Nb5SiAs2 (I4/mcm)

The starting structure is a guess, made by putting other elements into another crystal's structure, and relaxing or resizing it with learned potentials.

Structure relaxed by r2SCAN in our DFT code. Also run on that structure: the hybrid HSE06 (our DFT code). Relaxed separately: PBEsol (our DFT code).

Computing times, on virtual CPUs of a shared AMD EPYC server
Method | k-points | One run
r2SCAN (our DFT code) | 7×7×7 | 78 s on 2 CPUs
r2SCAN (VASP) | 7×7×7 | not given
PBEsol (our DFT code) | 7×7×7 | 94 s on 1 CPU
r2SCAN+SOC (our DFT code) | 7×7×7 | 2.3 min on 4 CPUs
r2SCAN-L (VASP) | 7×7×7 | not given
TM (VASP) | 7×7×7 | not given
HSE06 (our DFT code) | 7×7×7 | 2 min on 16 CPUs
One run is the wall time to compute the 16-atom cell from scratch, at fixed geometry with those k-points, plus any analysis of its bands, orbitals and charges, which differs between methods.

HSE06 tends to make a metal's bands too wide and its moments too large, so a GGA is often nearer to measurement. The density of states is a broadened average over interpolated bands, and can be 20% or more from the value at the Fermi level itself.

Property | Method and value
Formation energy (eV/atom) | r2SCAN gives −0.696, PBEsol gives −0.688
Volume per atom (Å³) | r2SCAN gives 16.27, PBEsol gives 15.93
Bulk modulus (GPa) | PBEsol gives 203
Density of states within 0.4 eV of E_F (states/eV per atom) | r2SCAN gives 0.51, HSE06 gives 0.42, PBEsol gives 0.54
Shear modulus (GPa) | PBEsol gives 107
Debye temperature from elasticity (K) | PBEsol gives 471

It has no band gap in r2SCAN, and the states at the Fermi level are mainly Nb d. It has none in HSE06 either.

At 0 K, PBEsol finds no imaginary vibration at the zone centre.

The crystal is tetragonal (I4/mcm). Its primitive cell in fractional coordinates:
a, b, c = 7.574, 7.574, 7.574 Å; α, β, γ = 96.57°, 96.57°, 140.46°
Si 0.75 0.75 0
Si 0.25 0.25 0
As 0.1657 0.6657 0.8314
As 0.8343 0.3343 0.1686
As 0.6657 0.8343 0.5
As 0.3343 0.1657 0.5
Nb 0.25 0.75 0.5
Nb 0.75 0.25 0.5
Nb 0.7174 0.5755 0.2929
Nb 0.2826 0.4245 0.7071
Nb 0.5755 0.2826 0.858
Nb 0.4245 0.7174 0.142
Nb 0.7826 0.0755 0.858
Nb 0.2174 0.9245 0.142
Nb 0.9245 0.7826 0.7071
Nb 0.0755 0.2174 0.2929